Relaxed structures from a DFT study of interstitial Ni at the Frank partial of interstitial type in Si (Fd-3m)

They can include metastable forms and reference structures, such as a clean host or a free molecule. Learned potentials proposed many of the starting structures, and made any amorphous part.

The defect in the dipole's cell (NiSi624), relaxed in r2SCAN:
625
Lattice="20.0514 -20.3168 -0.0005 20.2121 20.3168 -0.0013 0 0 15.3992" pbc="T T T"
Si 25.358 -12.397 0.019
Si 18.648 -9.76 0.018
Si 14.126 -9.15 0.003
Si 20.896 -9.015 0.038
Si 14.137 -6.762 0.042
Si 25.572 6.778 0.037
Si 18.799 9.018 0.037
Si 25.584 9.173 0
Si 21.048 9.767 0.016
Si 14.334 12.401 0.018
Si 25.372 -10.054 0.057
Si 27.657 -9.526 0.1
Si 27.651 -7.145 0.115
Si 20.917 -6.665 0.077
Si 29.917 -6.564 0.127
Si 23.195 -5.982 0.097
Si 16.371 -5.895 0.066
Si 23.235 -3.608 0.136
Si 16.383 -3.516 0.116
Si 11.798 -2.812 0.119
Si 18.661 -2.738 0.126
Si 21.044 2.747 0.125
Si 27.982 2.745 0.086
Si 23.327 3.523 0.114
Si 16.454 3.603 0.138
Si 23.336 5.904 0.063
Si 16.497 5.979 0.097
Si 9.778 6.559 0.13
Si 18.777 6.667 0.076
Si 12.042 7.141 0.117
Si 12.038 9.523 0.1
Si 14.322 10.057 0.056
Si 29.931 -4.169 0.166
Si 25.519 -2.91 0.16
Si 18.711 -0.366 0.189
Si 20.987 0.375 0.188
Si 14.167 2.894 0.166
Si 9.758 4.162 0.175
Si 25.504 -0.493 0.27
Si 14.175 0.473 0.278
Si 11.914 -0.295 0.425
Si 27.772 0.24 0.396
Si 8.298 -1.339 1.472
Si 31.419 1.368 1.527
Si 6.01 -1.137 1.598
Si 33.699 1.154 1.609
Si 35.843 -1.947 1.743
Si 33.736 -1.108 1.677
Si 5.951 1.124 1.655
Si 3.841 1.953 1.739
Si 37.806 1.979 1.733
Si 22.084 18.347 1.732
Si 19.742 -19.149 1.751
Si 17.564 -15.996 1.839
Si 6.384 -4.767 1.84
Si 8.502 -3.635 1.839
Si 31.192 3.68 1.843
Si 33.313 4.795 1.838
Si 22.128 16.005 1.834
Si 19.937 19.157 1.751
Si 24.118 -16.064 1.869
Si 19.758 -15.205 1.856
Si 26.443 -13.255 1.943
Si 13.091 -13.198 1.873
Si 19.755 -12.874 1.898
Si 15.271 -12.225 1.889
Si 21.99 -12.147 1.919
Si 15.276 -9.869 1.926
Si 10.811 -9.565 1.895
Si 17.503 -9.017 1.947
Si 10.855 -7.188 1.889
Si 33.326 -4.731 1.895
Si 35.622 -4.247 1.868
Si 6.363 4.737 1.897
Si 28.834 7.238 1.903
Si 22.197 9.026 1.943
Si 28.884 9.613 1.899
Si 24.426 9.883 1.921
Si 17.704 12.154 1.917
Si 24.431 12.242 1.885
Si 19.939 12.881 1.895
Si 26.612 13.224 1.865
Si 13.249 13.259 1.943
Si 19.934 15.213 1.852
Si 28.74 -10.444 2.029
Si 22.01 -9.812 1.96
Si 24.285 -9.187 1.984
Si 30.999 -7.497 2.037
Si 24.305 -6.824 2.019
Si 17.518 -6.656 1.988
Si 26.586 -6.208 2.044
Si 12.978 -6.028 1.971
Si 19.78 -5.884 2.006
Si 12.966 -3.592 2.035
Si 19.811 -3.52 2.047
Si 15.227 -2.735 2.049
Si 24.497 2.737 2.036
Si 19.889 3.527 2.045
Si 26.781 3.568 1.995
Si 19.92 5.891 2.004
Si 26.737 6.02 1.954
Si 13.109 6.206 2.045
Si 22.184 6.664 1.983
Si 15.39 6.826 2.019
Si 8.695 7.494 2.04
Si 15.41 9.19 1.983
Si 17.685 9.818 1.958
Si 10.955 10.441 2.028
Si 26.621 -3.801 2.077
Si 28.9 -3.16 2.127
Si 22.099 -2.792 2.064
Si 22.126 -0.415 2.12
Si 17.571 0.421 2.122
Si 17.599 2.797 2.065
Si 10.793 3.155 2.135
Si 13.072 3.799 2.081
Si 15.305 -0.34 2.175
Si 24.392 0.341 2.168
Si 28.812 -0.724 2.407
Si 10.876 0.718 2.425
Si 8.825 -0.069 3.334
Si 30.843 0.083 3.351
Si 5.032 -1.928 3.545
Si 32.524 -1.578 3.589
Si 2.876 -1.161 3.648
Si 7.151 1.595 3.575
Si 34.659 1.946 3.561
Si 20.755 -18.345 3.681
Si 36.842 -1.143 3.667
Si 2.841 1.152 3.664
Si 36.811 1.171 3.654
Si 18.927 18.353 3.682
Si 20.833 -16.003 3.776
Si 23.049 -15.265 3.797
Si 16.467 -15.227 3.769
Si 23.079 -12.952 3.841
Si 16.434 -12.905 3.81
Si 18.646 -12.099 3.827
Si 11.957 -10.228 3.819
Si 9.705 -6.537 3.804
Si 5.18 -4.217 3.756
Si 9.725 -4.148 3.788
Si 32.244 -3.869 3.816
Si 7.446 3.879 3.819
Si 29.963 4.167 3.794
Si 34.51 4.235 3.757
Si 29.992 6.559 3.803
Si 32.124 7.725 3.798
Si 25.585 9.17 3.846
Si 27.736 10.259 3.822
Si 21.05 12.108 3.824
Si 27.781 12.621 3.798
Si 23.263 12.916 3.806
Si 16.614 12.957 3.84
Si 23.225 15.238 3.765
Si 16.641 15.271 3.796
Si 18.857 16.01 3.773
Si 25.359 -12.395 3.869
Si 25.373 -10.052 3.906
Si 18.65 -9.759 3.868
Si 27.657 -9.523 3.95
Si 14.117 -9.162 3.854
Si 20.898 -9.012 3.888
Si 14.133 -6.771 3.892
Si 20.921 -6.661 3.927
Si 23.2 -5.974 3.947
Si 16.368 -5.899 3.916
Si 23.337 5.904 3.909
Si 16.498 5.979 3.947
Si 18.777 6.667 3.925
Si 25.575 6.772 3.878
Si 18.799 9.019 3.886
Si 12.039 9.522 3.95
Si 21.048 9.767 3.865
Si 14.322 10.056 3.906
Si 14.335 12.4 3.869
Si 27.653 -7.142 3.965
Si 29.917 -6.56 3.976
Si 29.934 -4.164 4.019
Si 23.242 -3.598 3.986
Si 16.381 -3.519 3.966
Si 25.529 -2.891 4.011
Si 11.798 -2.811 3.97
Si 18.659 -2.739 3.976
Si 18.711 -0.367 4.039
Si 20.986 0.375 4.036
Si 21.047 2.747 3.971
Si 27.903 2.815 3.963
Si 14.167 2.894 4.015
Si 23.331 3.523 3.953
Si 16.455 3.603 3.987
Si 9.759 4.162 4.025
Si 9.778 6.559 3.98
Si 12.042 7.141 3.967
Si 25.52 -0.469 4.121
Si 14.175 0.473 4.128
Si 11.914 -0.295 4.274
Si 27.782 0.296 4.262
Si 8.298 -1.339 5.322
Si 31.382 1.355 5.333
Si 6.01 -1.137 5.447
Si 33.729 -1.111 5.518
Si 5.95 1.125 5.505
Si 33.671 1.15 5.456
Si 19.746 -19.149 5.604
Si 35.839 -1.945 5.59
Si 3.839 1.953 5.59
Si 37.813 1.98 5.59
Si 22.084 18.346 5.584
Si 19.937 19.156 5.604
Si 24.119 -16.064 5.719
Si 17.561 -15.995 5.688
Si 19.756 -15.205 5.705
Si 13.082 -13.206 5.718
Si 19.756 -12.874 5.748
Si 15.265 -12.231 5.738
Si 10.808 -9.572 5.742
Si 10.855 -7.193 5.737
Si 6.383 -4.766 5.691
Si 33.327 -4.73 5.745
Si 35.622 -4.246 5.718
Si 8.501 -3.634 5.69
Si 31.187 3.653 5.695
Si 6.363 4.737 5.747
Si 33.306 4.785 5.691
Si 28.842 7.214 5.736
Si 28.887 9.593 5.74
Si 24.431 12.24 5.734
Si 19.939 12.881 5.745
Si 26.611 13.226 5.718
Si 19.934 15.212 5.703
Si 22.128 16.004 5.684
Si 26.443 -13.254 5.793
Si 21.99 -12.147 5.769
Si 15.273 -9.874 5.775
Si 22.011 -9.811 5.81
Si 24.286 -9.185 5.833
Si 17.502 -9.019 5.796
Si 17.518 -6.657 5.837
Si 12.976 -6.031 5.82
Si 26.724 6.04 5.814
Si 22.185 6.663 5.832
Si 22.198 9.025 5.793
Si 15.41 9.19 5.834
Si 17.686 9.817 5.809
Si 24.427 9.88 5.77
Si 17.704 12.153 5.768
Si 13.25 13.26 5.793
Si 28.741 -10.443 5.878
Si 30.999 -7.495 5.886
Si 24.306 -6.822 5.868
Si 26.587 -6.205 5.893
Si 19.78 -5.884 5.855
Si 26.622 -3.797 5.927
Si 12.966 -3.594 5.884
Si 19.812 -3.52 5.896
Si 22.099 -2.791 5.913
Si 15.226 -2.736 5.898
Si 24.473 2.743 5.894
Si 17.6 2.797 5.914
Si 19.891 3.526 5.893
Si 26.733 3.602 5.877
Si 13.073 3.799 5.931
Si 19.921 5.89 5.853
Si 13.11 6.206 5.895
Si 15.39 6.826 5.869
Si 8.695 7.494 5.889
Si 10.955 10.442 5.877
Si 28.9 -3.154 5.978
Si 22.125 -0.414 5.969
Si 15.304 -0.341 6.025
Si 24.391 0.347 6.018
Si 17.571 0.421 5.971
Si 10.794 3.155 5.984
Si 28.814 -0.715 6.264
Si 10.877 0.718 6.274
Si 8.825 -0.069 7.184
Si 30.856 0.08 7.191
Si 5.033 -1.926 7.395
Si 32.529 -1.583 7.437
Si 7.152 1.595 7.424
Si 34.645 1.941 7.405
Si 20.753 -18.345 7.536
Si 2.877 -1.16 7.498
Si 36.833 -1.144 7.518
Si 2.84 1.153 7.516
Si 36.8 1.17 7.501
Si 18.921 18.353 7.532
Si 20.833 -16.003 7.624
Si 23.049 -15.266 7.646
Si 16.466 -15.229 7.618
Si 5.178 -4.214 7.606
Si 9.726 -4.15 7.637
Si 29.967 4.168 7.643
Si 34.51 4.231 7.606
Si 32.123 7.722 7.645
Si 27.784 12.613 7.645
Si 23.224 15.237 7.614
Si 16.64 15.272 7.646
Si 18.857 16.01 7.624
Si 23.08 -12.952 7.69
Si 16.432 -12.907 7.659
Si 25.359 -12.395 7.718
Si 18.645 -12.101 7.676
Si 11.955 -10.231 7.667
Si 18.649 -9.76 7.717
Si 14.116 -9.164 7.703
Si 20.897 -9.012 7.737
Si 14.133 -6.772 7.741
Si 9.706 -6.54 7.652
Si 32.245 -3.871 7.667
Si 7.446 3.879 7.668
Si 29.99 6.558 7.65
Si 25.568 6.78 7.737
Si 18.8 9.018 7.736
Si 25.582 9.174 7.7
Si 21.049 9.766 7.715
Si 27.741 10.248 7.667
Si 21.05 12.107 7.674
Si 14.334 12.402 7.719
Si 23.263 12.915 7.655
Si 16.613 12.958 7.69
Si 25.373 -10.052 7.756
Si 27.657 -9.524 7.799
Si 27.653 -7.142 7.814
Si 20.921 -6.661 7.776
Si 29.916 -6.56 7.825
Si 23.2 -5.974 7.796
Si 16.367 -5.9 7.765
Si 23.242 -3.598 7.835
Si 16.381 -3.519 7.816
Si 11.798 -2.812 7.819
Si 18.659 -2.74 7.825
Si 21.04 2.747 7.824
Si 27.899 2.821 7.814
Si 23.32 3.526 7.814
Si 16.456 3.603 7.837
Si 23.333 5.907 7.763
Si 16.498 5.979 7.797
Si 9.778 6.559 7.829
Si 18.778 6.667 7.775
Si 12.043 7.14 7.816
Si 12.039 9.522 7.798
Si 14.322 10.057 7.757
Si 29.934 -4.164 7.867
Si 25.527 -2.89 7.86
Si 18.71 -0.368 7.888
Si 20.985 0.375 7.886
Si 14.168 2.894 7.865
Si 9.759 4.162 7.875
Si 25.516 -0.468 7.971
Si 14.175 0.472 7.977
Si 11.914 -0.295 8.124
Si 27.775 0.3 8.111
Si 8.299 -1.339 9.171
Si 31.376 1.357 9.177
Si 6.011 -1.137 9.297
Si 33.664 1.152 9.309
Si 35.83 -1.943 9.444
Si 33.719 -1.109 9.374
Si 5.953 1.125 9.355
Si 3.843 1.953 9.44
Si 37.798 1.978 9.441
Si 22.084 18.346 9.432
Si 19.735 -19.149 9.455
Si 17.564 -15.997 9.535
Si 6.383 -4.766 9.538
Si 8.502 -3.634 9.538
Si 31.189 3.653 9.546
Si 33.307 4.785 9.54
Si 22.128 16.004 9.534
Si 19.937 19.156 9.451
Si 24.118 -16.064 9.569
Si 19.758 -15.206 9.553
Si 26.443 -13.255 9.642
Si 13.083 -13.206 9.566
Si 19.755 -12.875 9.596
Si 15.265 -12.231 9.587
Si 21.989 -12.148 9.618
Si 15.273 -9.874 9.624
Si 10.808 -9.573 9.59
Si 17.501 -9.019 9.645
Si 10.855 -7.194 9.586
Si 33.324 -4.727 9.598
Si 35.62 -4.245 9.568
Si 6.363 4.736 9.597
Si 28.844 7.208 9.587
Si 22.197 9.026 9.644
Si 28.888 9.589 9.591
Si 24.425 9.883 9.622
Si 17.704 12.154 9.618
Si 24.431 12.241 9.585
Si 19.939 12.881 9.595
Si 26.611 13.226 9.562
Si 13.248 13.262 9.644
Si 19.934 15.213 9.553
Si 28.74 -10.445 9.727
Si 22.009 -9.813 9.659
Si 24.285 -9.187 9.682
Si 30.999 -7.5 9.733
Si 24.305 -6.824 9.717
Si 17.517 -6.658 9.686
Si 26.585 -6.208 9.742
Si 12.976 -6.032 9.669
Si 19.779 -5.885 9.704
Si 12.966 -3.595 9.734
Si 19.81 -3.521 9.746
Si 15.227 -2.737 9.748
Si 24.474 2.742 9.747
Si 19.889 3.527 9.747
Si 26.737 3.599 9.733
Si 19.92 5.89 9.704
Si 26.725 6.039 9.667
Si 13.11 6.206 9.745
Si 22.183 6.664 9.685
Si 15.39 6.826 9.719
Si 8.695 7.493 9.739
Si 15.41 9.19 9.683
Si 17.686 9.818 9.659
Si 10.955 10.439 9.726
Si 26.619 -3.801 9.775
Si 28.897 -3.159 9.823
Si 22.098 -2.792 9.762
Si 22.122 -0.415 9.818
Si 17.57 0.42 9.821
Si 17.599 2.797 9.765
Si 10.794 3.155 9.834
Si 13.073 3.799 9.78
Si 15.304 -0.341 9.875
Si 24.388 0.345 9.869
Si 28.805 -0.721 10.104
Si 10.877 0.718 10.124
Si 8.826 -0.07 11.034
Si 30.831 0.097 11.04
Si 5.033 -1.928 11.244
Si 32.509 -1.569 11.294
Si 2.878 -1.161 11.347
Si 7.153 1.595 11.275
Si 34.624 1.939 11.267
Si 20.755 -18.346 11.38
Si 36.838 -1.143 11.364
Si 2.842 1.152 11.363
Si 36.784 1.17 11.356
Si 18.924 18.354 11.381
Si 20.832 -16.004 11.474
Si 23.048 -15.266 11.496
Si 16.472 -15.228 11.465
Si 23.078 -12.953 11.54
Si 16.434 -12.907 11.507
Si 18.645 -12.101 11.525
Si 11.957 -10.23 11.515
Si 9.705 -6.537 11.5
Si 5.18 -4.217 11.455
Si 9.726 -4.148 11.486
Si 32.238 -3.864 11.519
Si 7.446 3.879 11.518
Si 29.976 4.151 11.508
Si 34.516 4.233 11.452
Si 29.998 6.549 11.498
Si 32.126 7.723 11.494
Si 27.736 10.258 11.509
Si 21.05 12.108 11.524
Si 27.781 12.62 11.491
Si 23.263 12.916 11.506
Si 16.613 12.96 11.54
Si 23.225 15.238 11.464
Si 16.639 15.274 11.496
Si 18.856 16.011 11.473
Si 25.358 -12.398 11.568
Si 25.371 -10.055 11.605
Si 18.649 -9.76 11.566
Si 27.655 -9.528 11.648
Si 14.117 -9.163 11.552
Si 20.896 -9.014 11.587
Si 14.133 -6.771 11.591
Si 20.919 -6.663 11.626
Si 23.197 -5.978 11.645
Si 16.368 -5.899 11.615
Si 23.335 5.905 11.614
Si 16.497 5.979 11.647
Si 18.777 6.667 11.626
Si 25.571 6.778 11.591
Si 18.799 9.018 11.587
Si 25.582 9.174 11.551
Si 12.038 9.523 11.649
Si 21.048 9.767 11.566
Si 14.322 10.056 11.606
Si 14.334 12.401 11.569
Si 27.649 -7.147 11.662
Si 29.915 -6.571 11.67
Si 29.929 -4.179 11.709
Si 23.238 -3.602 11.684
Si 16.381 -3.519 11.666
Si 25.523 -2.899 11.709
Si 11.798 -2.811 11.668
Si 18.659 -2.74 11.675
Si 18.71 -0.368 11.738
Si 20.985 0.375 11.737
Si 21.043 2.747 11.676
Si 27.904 2.808 11.668
Si 14.167 2.894 11.715
Si 23.325 3.524 11.668
Si 16.454 3.603 11.687
Si 9.759 4.163 11.725
Si 9.778 6.559 11.679
Si 12.042 7.141 11.666
Si 25.509 -0.477 11.819
Si 14.175 0.473 11.827
Si 11.914 -0.295 11.974
Si 27.767 0.28 11.956
Si 8.299 -1.339 13.021
Si 6.011 -1.137 13.147
Si 31.318 1.357 13.052
Si 33.723 -1.098 13.216
Si 5.952 1.124 13.204
Si 33.619 1.165 13.17
Si 19.743 -19.149 13.3
Si 35.833 -1.938 13.288
Si 3.841 1.953 13.288
Si 37.807 1.978 13.283
Si 22.085 18.346 13.282
Si 19.937 19.156 13.301
Si 24.118 -16.064 13.418
Si 17.561 -15.997 13.386
Si 19.756 -15.207 13.404
Si 13.093 -13.199 13.412
Si 19.753 -12.876 13.446
Si 15.272 -12.226 13.436
Si 10.81 -9.566 13.437
Si 10.855 -7.189 13.435
Si 6.384 -4.768 13.389
Si 33.324 -4.728 13.444
Si 35.619 -4.24 13.416
Si 8.502 -3.635 13.389
Si 31.203 3.711 13.426
Si 6.363 4.737 13.447
Si 33.331 4.793 13.391
Si 28.832 7.233 13.411
Si 28.883 9.609 13.431
Si 24.431 12.242 13.435
Si 19.938 12.882 13.445
Si 26.612 13.224 13.414
Si 19.934 15.213 13.402
Si 22.128 16.005 13.383
Si 26.443 -13.255 13.492
Si 21.987 -12.151 13.468
Si 15.276 -9.869 13.474
Si 22.005 -9.817 13.509
Si 24.28 -9.194 13.532
Si 17.504 -9.017 13.495
Si 17.518 -6.656 13.536
Si 12.977 -6.028 13.519
Si 26.73 6.03 13.519
Si 22.184 6.664 13.535
Si 22.197 9.026 13.494
Si 15.41 9.19 13.533
Si 17.685 9.818 13.508
Si 24.425 9.883 13.472
Si 17.704 12.153 13.467
Si 13.248 13.262 13.492
Si 28.74 -10.444 13.577
Si 30.998 -7.496 13.585
Si 24.296 -6.835 13.567
Si 26.574 -6.225 13.591
Si 19.78 -5.884 13.554
Si 26.602 -3.827 13.623
Si 12.966 -3.593 13.583
Si 19.811 -3.52 13.596
Si 22.099 -2.792 13.613
Si 15.227 -2.736 13.598
Si 24.487 2.74 13.599
Si 17.599 2.797 13.615
Si 19.889 3.527 13.596
Si 26.76 3.584 13.595
Si 13.072 3.799 13.631
Si 19.92 5.89 13.554
Si 13.109 6.206 13.595
Si 15.39 6.826 13.569
Si 8.695 7.494 13.589
Si 10.955 10.441 13.577
Si 28.876 -3.206 13.663
Si 22.123 -0.415 13.668
Si 15.304 -0.34 13.725
Si 24.389 0.342 13.72
Si 17.571 0.421 13.671
Si 10.793 3.155 13.684
Si 28.777 -0.795 13.928
Si 10.877 0.718 13.974
Si 30.794 -0.034 14.848
Si 8.825 -0.07 14.884
Si 5.033 -1.928 15.094
Si 32.549 -1.583 15.145
Si 7.152 1.594 15.124
Si 34.644 1.947 15.094
Ni 30.401 2.23 15.1
Si 20.756 -18.345 15.23
Si 2.878 -1.161 15.197
Si 36.835 -1.142 15.213
Si 2.842 1.152 15.213
Si 36.798 1.171 15.195
Si 18.922 18.354 15.23
Si 20.832 -16.003 15.325
Si 23.048 -15.266 15.346
Si 16.474 -15.227 15.319
Si 5.18 -4.217 15.305
Si 9.726 -4.149 15.337
Si 34.519 4.236 15.31
Si 29.996 6.702 15.348
Si 32.161 7.763 15.344
Si 27.783 12.616 15.344
Si 23.225 15.239 15.314
Si 16.639 15.274 15.344
Si 18.856 16.011 15.323
Si 23.078 -12.953 15.39
Si 16.434 -12.905 15.359
Si 18.646 -12.1 15.376
Si 11.965 -10.201 15.366
Si 9.706 -6.539 15.352
Si 32.242 -3.872 15.367
Si 7.446 3.879 15.368
Si 29.948 4.373 15.386
Si 27.74 10.252 15.365
Si 21.05 12.108 15.373
Si 23.263 12.917 15.356
Si 16.613 12.959 15.388
